Relaxed structures: R-3m RbTmS2(10-14) on Cmc21 Mg2PN3(100)

3 cells of RbTmS2(10-14) on 4 of Mg2PN3(100), with [12-3-1] along [001]; the film is strained by +3.4% and −3.8% in the plane and +0.5% along its normal. The learned potential PET-MAD placed the film on the substrate, for up to three pairs of terminations. DFT then relaxed up to 6 Å on each side of the interface, with the rest of the substrate held and the rest of the film rigid, and the same atoms of each slab alone.

The interface (64 Mg, 96 N, 32 P, 21 Rb, 42 S and 21 Tm atoms), relaxed in r2SCAN+rVV10:
276
Lattice="-9.3732 0 0 -4.6866 -11.2738 0 0 0 51.84" pbc="T T F"
Mg -11.679 -9.377 6.737
Mg -6.992 -9.377 6.737
Mg -9.336 -7.53 6.737
Mg -4.649 -7.53 6.737
Mg -6.992 -3.74 6.737
Mg -2.306 -3.74 6.737
Mg -9.336 -1.893 6.737
Mg -4.649 -1.893 6.737
N -9.588 -9.544 6.841
N -4.902 -9.544 6.841
N -11.931 -7.364 6.842
N -7.245 -7.364 6.842
N -9.589 -3.907 6.841
N -4.902 -3.907 6.841
N -7.245 -1.728 6.842
N -2.558 -1.728 6.842
N -12.289 -10.659 8.231
N -7.603 -10.659 8.231
P -9.27 -10.34 8.207
P -4.583 -10.34 8.207
P -11.613 -6.568 8.209
P -6.926 -6.568 8.209
N -9.947 -6.249 8.232
N -5.26 -6.249 8.232
N -7.603 -5.022 8.231
N -2.916 -5.022 8.231
P -9.27 -4.704 8.207
P -4.583 -4.704 8.207
P -6.926 -0.931 8.209
P -2.24 -0.931 8.209
N -5.26 -0.612 8.232
N -0.573 -0.612 8.232
N -9.604 -9.561 9.597
N -4.918 -9.561 9.597
N -11.948 -7.349 9.597
N -7.262 -7.349 9.597
N -9.604 -3.924 9.597
N -4.918 -3.924 9.597
N -7.262 -1.712 9.597
N -2.575 -1.712 9.597
Mg -11.725 -9.398 9.825
Mg -7.039 -9.398 9.825
Mg -9.382 -7.513 9.823
Mg -4.696 -7.513 9.823
Mg -7.039 -3.761 9.825
Mg -2.352 -3.761 9.825
Mg -9.382 -1.876 9.823
Mg -4.696 -1.876 9.823
Mg -9.38 -10.338 11.499
Mg -4.694 -10.338 11.499
Mg -11.724 -6.573 11.499
Mg -7.037 -6.573 11.499
Mg -9.38 -4.701 11.499
Mg -4.694 -4.701 11.499
Mg -7.037 -0.936 11.499
Mg -2.35 -0.936 11.499
N -11.953 -10.164 11.721
N -7.266 -10.164 11.721
N -9.61 -6.747 11.721
N -4.923 -6.747 11.721
N -7.266 -4.527 11.721
N -2.58 -4.527 11.721
N -9.61 -1.11 11.721
N -4.923 -1.11 11.721
P -11.616 -9.368 13.084
P -6.929 -9.368 13.084
N -9.953 -9.075 13.084
N -5.267 -9.075 13.084
N -12.296 -7.836 13.084
N -7.61 -7.836 13.084
P -9.273 -7.542 13.084
P -4.586 -7.542 13.084
P -6.929 -3.732 13.084
P -2.243 -3.732 13.084
N -9.953 -3.438 13.084
N -5.267 -3.438 13.084
N -7.61 -2.199 13.084
N -2.923 -2.199 13.084
P -9.273 -1.905 13.084
P -4.586 -1.905 13.084
N -11.953 -10.164 14.447
N -7.266 -10.164 14.447
N -9.61 -6.747 14.447
N -4.923 -6.747 14.447
N -7.266 -4.527 14.447
N -2.58 -4.527 14.447
N -9.61 -1.11 14.447
N -4.923 -1.11 14.447
Mg -9.38 -10.338 14.669
Mg -4.694 -10.338 14.669
Mg -11.724 -6.573 14.669
Mg -7.037 -6.573 14.669
Mg -9.38 -4.701 14.669
Mg -4.694 -4.701 14.669
Mg -7.037 -0.936 14.669
Mg -2.35 -0.936 14.669
Mg -11.724 -9.392 16.348
Mg -7.037 -9.392 16.348
Mg -9.38 -7.519 16.348
Mg -4.694 -7.519 16.348
Mg -7.037 -3.755 16.348
Mg -2.35 -3.755 16.348
Mg -9.38 -1.882 16.348
Mg -4.694 -1.882 16.348
N -9.61 -9.565 16.57
N -4.923 -9.565 16.57
N -11.953 -7.346 16.57
N -7.266 -7.346 16.57
N -9.61 -3.928 16.57
N -4.923 -3.928 16.57
N -7.266 -1.709 16.57
N -2.58 -1.709 16.57
N -12.296 -10.654 17.933
N -7.61 -10.654 17.933
P -9.273 -10.361 17.933
P -4.586 -10.361 17.933
P -11.616 -6.55 17.933
P -6.929 -6.55 17.933
N -9.953 -6.257 17.933
N -5.267 -6.257 17.933
N -7.61 -5.017 17.933
N -2.923 -5.017 17.933
P -9.273 -4.724 17.933
P -4.586 -4.724 17.933
P -6.929 -0.913 17.933
P -2.243 -0.913 17.933
N -5.267 -0.62 17.933
N -0.58 -0.62 17.933
N -9.61 -9.565 19.297
N -4.923 -9.565 19.297
N -11.953 -7.346 19.297
N -7.266 -7.346 19.297
N -9.61 -3.928 19.297
N -4.923 -3.928 19.297
N -7.266 -1.709 19.297
N -2.58 -1.709 19.297
Mg -11.731 -9.389 19.517
Mg -7.046 -9.385 19.547
Mg -9.381 -7.521 19.537
Mg -4.707 -7.535 19.525
Mg -7.036 -3.753 19.488
Mg -2.359 -3.766 19.541
Mg -9.385 -1.877 19.529
Mg -4.698 -1.871 19.511
Mg -9.38 -4.781 21.143
Mg -4.68 -4.832 21.095
Mg -7.097 -0.862 21.134
Mg -2.307 -0.822 21.137
Mg -9.391 -10.222 21.265
Mg -4.727 -10.222 21.298
Mg -11.701 -6.678 21.256
Mg -7.075 -6.675 21.282
N -7.292 -4.614 21.304
N -4.971 -0.958 21.309
N -2.605 -4.643 21.429
N -9.593 -1.034 21.436
N -11.948 -10.073 21.45
N -4.936 -6.898 21.488
N -9.565 -6.816 21.542
N -7.231 -10.065 21.574
N -5.258 -3.368 22.439
N -2.933 -2.159 22.517
P -6.873 -3.774 22.604
N -9.963 -3.51 22.641
P -4.589 -1.85 22.583
P -2.273 -3.702 22.717
N -7.657 -2.268 22.665
P -9.339 -1.969 22.747
P -11.614 -9.392 22.889
N -12.245 -7.853 22.942
P -4.52 -7.546 22.933
P -6.942 -9.364 23.031
N -9.949 -9.057 22.973
N -7.605 -7.817 23.047
P -9.272 -7.515 22.992
N -5.263 -9.088 23.111
N -6.952 -4.591 23.98
Mg -4.722 -4.559 24.014
N -4.899 -1.159 24.018
Mg -6.923 -1.025 24.036
N -11.956 -10.329 24.171
N -4.671 -6.58 24.207
N -2.674 -4.22 24.178
N -9.791 -1.368 24.18
N -9.637 -6.622 24.342
Mg -9.032 -4.573 24.259
Mg -2.645 -1.071 24.284
N -7.353 -10.222 24.387
Mg -11.798 -6.244 24.411
Mg -4.676 -10.65 24.465
Mg -9.567 -10.366 24.499
Mg -6.715 -6.576 24.461
Rb -3.597 -8.354 26.638
S -8.413 -4.032 26.639
Tm -7.3 -10.069 26.748
S -6.746 -7.468 26.729
Tm -9.268 -6.653 26.707
Tm -1.166 -2.615 26.7
S -4.951 -11.221 26.894
S -9.89 -9.297 26.93
S -3.509 -1.445 26.915
Rb -5.219 -4.463 26.966
Rb -6.648 -0.946 27.042
S -11.62 -5.459 27.052
S -1.177 -2.745 29.414
S -7.427 -10.208 29.529
S -9.055 -6.561 29.475
Tm -9.842 -9.12 29.749
Tm -11.421 -5.377 29.722
Tm -3.519 -1.525 29.735
Rb -5.961 -7.217 29.798
Rb -7.565 -3.572 29.794
Rb -13.767 -10.981 29.918
S -12.284 -7.993 30.014
S -4.453 -4.147 30.021
S -5.998 -0.48 30.029
S -9.7 -9.023 32.452
S -11.262 -5.264 32.452
S -3.451 -1.507 32.452
Rb -6.688 -9.841 32.714
Tm -12.155 -7.958 32.712
Rb -8.25 -6.083 32.714
Tm -4.345 -4.2 32.712
Rb -9.812 -2.325 32.714
Tm -5.907 -0.442 32.712
S -13.049 -10.658 32.975
S -5.238 -6.9 32.975
S -6.8 -3.142 32.975
S -12.049 -7.898 35.418
S -4.238 -4.14 35.418
S -5.8 -0.382 35.418
Tm -12.942 -10.592 35.678
Rb -9.037 -8.716 35.68
Tm -5.131 -6.834 35.678
Rb -10.599 -4.958 35.68
Tm -6.694 -3.076 35.678
Rb -2.788 -1.201 35.68
S -6.025 -9.533 35.941
S -7.587 -5.775 35.941
S -9.149 -2.017 35.941
S -12.836 -10.531 38.384
S -5.025 -6.773 38.384
S -6.587 -3.015 38.384
Tm -5.918 -9.467 38.644
Rb -11.386 -7.592 38.646
Tm -7.481 -5.709 38.644
Rb -3.575 -3.834 38.646
Tm -9.043 -1.951 38.644
Rb -5.137 -0.076 38.646
S -8.374 -8.409 38.907
S -9.936 -4.651 38.907
S -2.125 -0.893 38.907
S -5.838 -9.471 41.426
S -7.4 -5.713 41.426
S -8.962 -1.955 41.426
Rb -12.232 -10.249 41.699
Tm -8.263 -8.329 41.666
Rb -4.421 -6.491 41.699
Tm -9.825 -4.571 41.666
Rb -5.983 -2.733 41.699
Tm -2.014 -0.813 41.666
S -9.191 -10.975 41.805
S -10.753 -7.217 41.805
S -2.942 -3.459 41.805
Tm -9.237 -11.017 44.441
S -8.303 -8.363 44.431
Tm -10.799 -7.259 44.441
S -9.866 -4.605 44.431
Tm -2.988 -3.501 44.441
S -2.055 -0.847 44.431
S -11.562 -9.815 44.912
S -3.75 -6.057 44.912
S -5.313 -2.299 44.912
Rb -5.28 -9.109 44.999
Rb -6.842 -5.351 44.999
Rb -8.405 -1.593 44.999

The strained slab of R-3m RbTmS2(10-14) alone (21 Rb, 42 S and 21 Tm atoms), relaxed in r2SCAN+rVV10:
84
Lattice="-9.3732 0 0 -4.6866 -11.2738 0 0 0 32" pbc="T T F"
Rb -5.124 -4.615 6.746
Rb -3.562 -8.372 6.777
Rb -6.686 -0.855 6.774
S -6.692 -7.698 6.877
S -8.253 -3.941 6.879
S -0.443 -0.182 6.88
Tm -7.425 -10.235 7.36
S -9.889 -9.113 7.365
Tm -8.988 -6.477 7.361
S -11.452 -5.354 7.364
Tm -1.176 -2.719 7.361
S -3.64 -1.597 7.364
S -7.463 -10.27 9.933
S -9.026 -6.512 9.933
S -1.214 -2.754 9.933
Rb -13.763 -10.98 10.055
Tm -9.922 -9.142 10.082
Rb -5.952 -7.218 10.053
Tm -11.485 -5.383 10.082
Rb -7.514 -3.464 10.053
Tm -3.674 -1.626 10.082
S -12.316 -7.982 10.322
S -4.504 -4.224 10.322
S -6.067 -0.466 10.321
S -9.789 -9.057 12.79
S -11.351 -5.299 12.79
S -3.54 -1.541 12.79
Tm -12.244 -7.993 13.05
Tm -4.433 -4.235 13.05
Tm -5.996 -0.477 13.05
Rb -6.776 -9.875 13.052
Rb -8.339 -6.117 13.052
Rb -9.901 -2.36 13.052
S -13.138 -10.692 13.313
S -5.327 -6.934 13.313
S -6.889 -3.176 13.313
S -12.138 -7.932 15.756
S -4.327 -4.174 15.756
S -5.889 -0.416 15.756
Tm -13.031 -10.626 16.016
Rb -9.126 -8.751 16.018
Tm -5.22 -6.868 16.016
Rb -10.688 -4.993 16.018
Tm -6.782 -3.11 16.016
Rb -2.877 -1.235 16.018
S -6.114 -9.567 16.279
S -7.676 -5.809 16.279
S -9.238 -2.051 16.279
S -12.925 -10.566 18.722
S -5.114 -6.808 18.722
S -6.676 -3.05 18.722
Tm -6.007 -9.501 18.982
Rb -11.475 -7.626 18.984
Tm -7.569 -5.744 18.982
Rb -3.664 -3.868 18.984
Tm -9.132 -1.986 18.982
Rb -5.226 -0.11 18.984
S -8.463 -8.443 19.246
S -10.025 -4.685 19.246
S -2.214 -0.927 19.246
S -5.926 -9.506 21.764
S -7.489 -5.748 21.764
S -9.051 -1.99 21.764
Rb -12.321 -10.284 22.037
Tm -8.351 -8.363 22.004
Rb -4.51 -6.526 22.037
Tm -9.914 -4.605 22.004
Rb -6.072 -2.768 22.037
Tm -2.103 -0.847 22.004
S -9.28 -11.01 22.143
S -10.842 -7.252 22.143
S -3.031 -3.494 22.143
Tm -9.326 -11.051 24.779
S -8.392 -8.398 24.769
Tm -10.888 -7.293 24.779
S -9.955 -4.64 24.769
Tm -3.077 -3.535 24.779
S -2.143 -0.882 24.769
S -11.65 -9.849 25.25
S -3.839 -6.091 25.25
S -5.402 -2.333 25.25
Rb -5.369 -9.144 25.338
Rb -6.931 -5.386 25.338
Rb -8.494 -1.628 25.338
